Relaxed structures: β-Al0.5In0.25Ga1.25O3/β-Al0.75In0.25GaO3 on β-Al0.75Ga1.25O3(−201)

Each layer is strained to the substrate's lattice, and an alloy is one ordered cell. In a superlattice, the layers' middles were held while the interfaces relaxed.

A superlattice of the two layers (Al15Ga27In6O72), relaxed in r2SCAN:
120
Lattice="14.5304 0 0 0 2.991 0 5.9876 0 28.5238" pbc="T T T"
In 4.992 0 0.02
Al 2.171 1.496 0.031
O 10.554 1.496 0.947
O 12.822 0 1.01
O 3.081 0 1.072
O 8.232 0 1.225
O 0.786 1.496 1.26
O 5.671 1.496 1.279
Ga 14.465 0 1.869
Ga 7.376 1.496 1.871
Ga 10.835 1.496 2.781
Ga 3.372 0 2.93
O 9.982 0 3.405
O 2.514 1.496 3.545
O 14.758 0 3.733
O 7.275 1.496 3.721
O 12.426 1.496 3.672
O 4.959 0 3.856
Ga 13.039 0 4.731
Al 1.137 1.496 4.739
In 8.396 0 4.795
Al 5.586 1.496 4.802
O 14.015 1.496 5.726
O 1.734 0 5.765
O 6.491 0 5.85
O 11.587 0 6.022
O 4.21 1.496 6.04
O 9.048 1.496 6.065
Ga 3.359 0 6.644
Ga 10.744 1.496 6.67
Ga 14.251 1.496 7.562
Ga 6.786 0 7.705
O 13.388 0 8.172
O 5.929 1.496 8.323
O 3.642 0 8.509
O 10.679 1.496 8.513
O 15.84 1.496 8.451
O 8.373 0 8.633
Ga 16.456 0 9.51
Al 4.549 1.496 9.511
In 11.809 0 9.566
Al 8.997 1.496 9.584
O 5.145 0 10.539
O 2.898 1.496 10.5
O 9.904 0 10.622
O 14.999 0 10.793
O 7.624 1.496 10.813
O 12.457 1.496 10.839
Ga 6.77 0 11.412
Ga 14.155 1.496 11.436
Ga 3.146 1.496 12.334
Ga 10.2 0 12.474
O 16.81 0 12.939
O 9.349 1.496 13.097
O 4.739 1.496 13.214
O 7.067 0 13.274
O 14.089 1.496 13.277
O 11.786 0 13.4
Ga 5.354 0 14.279
In 15.224 0 14.328
Al 7.964 1.496 14.278
Al 12.411 1.496 14.347
O 8.558 0 15.315
O 6.326 1.496 15.268
O 13.317 0 15.386
O 3.89 0 15.544
O 11.04 1.496 15.585
O 15.878 1.496 15.592
Ga 10.184 0 16.181
Ga 17.578 1.496 16.181
Ga 6.606 1.496 17.106
Ga 13.6 0 17.238
O 5.717 0 17.681
O 12.736 1.496 17.856
O 8.165 1.496 18.05
O 17.511 1.496 18.021
O 10.423 0 18.05
O 15.197 0 18.141
Al 8.786 0 19.033
Al 11.348 1.496 19.034
In 4.128 0 19.061
Al 15.835 1.496 19.084
O 9.703 1.496 19.996
O 11.954 0 20.069
O 16.745 0 20.117
O 7.374 0 20.258
O 4.81 1.496 20.314
O 14.454 1.496 20.313
Ga 13.598 0 20.914
Ga 6.518 1.496 20.89
Ga 10.029 1.496 21.832
Ga 17.024 0 21.97
O 9.15 0 22.422
O 16.159 1.496 22.585
O 6.415 1.496 22.738
O 13.848 0 22.782
O 11.59 1.496 22.779
O 18.622 0 22.872
In 7.555 0 23.798
Al 12.209 0 23.762
Al 14.776 1.496 23.771
Al 19.263 1.496 23.809
O 13.129 1.496 24.731
O 15.382 0 24.803
O 5.642 0 24.851
O 10.801 0 24.993
O 8.24 1.496 25.049
O 17.879 1.496 25.047
Ga 9.947 1.496 25.633
Ga 17.026 0 25.654
Ga 13.444 1.496 26.569
Ga 5.92 0 26.709
O 12.568 0 27.162
O 19.58 1.496 27.318
O 17.263 0 27.524
O 9.845 1.496 27.481
O 15 1.496 27.525
O 7.518 0 27.613
Al 15.62 0 28.502
Al 18.201 1.496 28.512
